Relaxed crystal structures

ZnBeS2 (F-43m), relaxed in r2SCAN:
{"group": "F-43m", "cell": {"a": 10.284}, "sites": [["Be", "16e", 0.1262, 0.1262, 0.1262], ["Zn", "16e", 0.6264, 0.6264, 0.6264], ["S", "4a", 0, 0, 0], ["S", "4b", 0.5, 0.5, 0.5], ["S", "24g", 0.0135, 0.25, 0.25]]}

CaZnS2 (Pna21), relaxed in r2SCAN:
{"group": "Pna2_1", "cell": {"a": 5.826, "b": 9.988, "c": 5.832}, "sites": [["Zn", "4a", 0.0707, 0.125, 0], ["Ca", "4a", 0.0043, 0.6249, -0.0664], ["S", "4a", 0.004, 0.101, 0.3952], ["S", "4a", 0.0352, 0.6493, 0.4253]]}
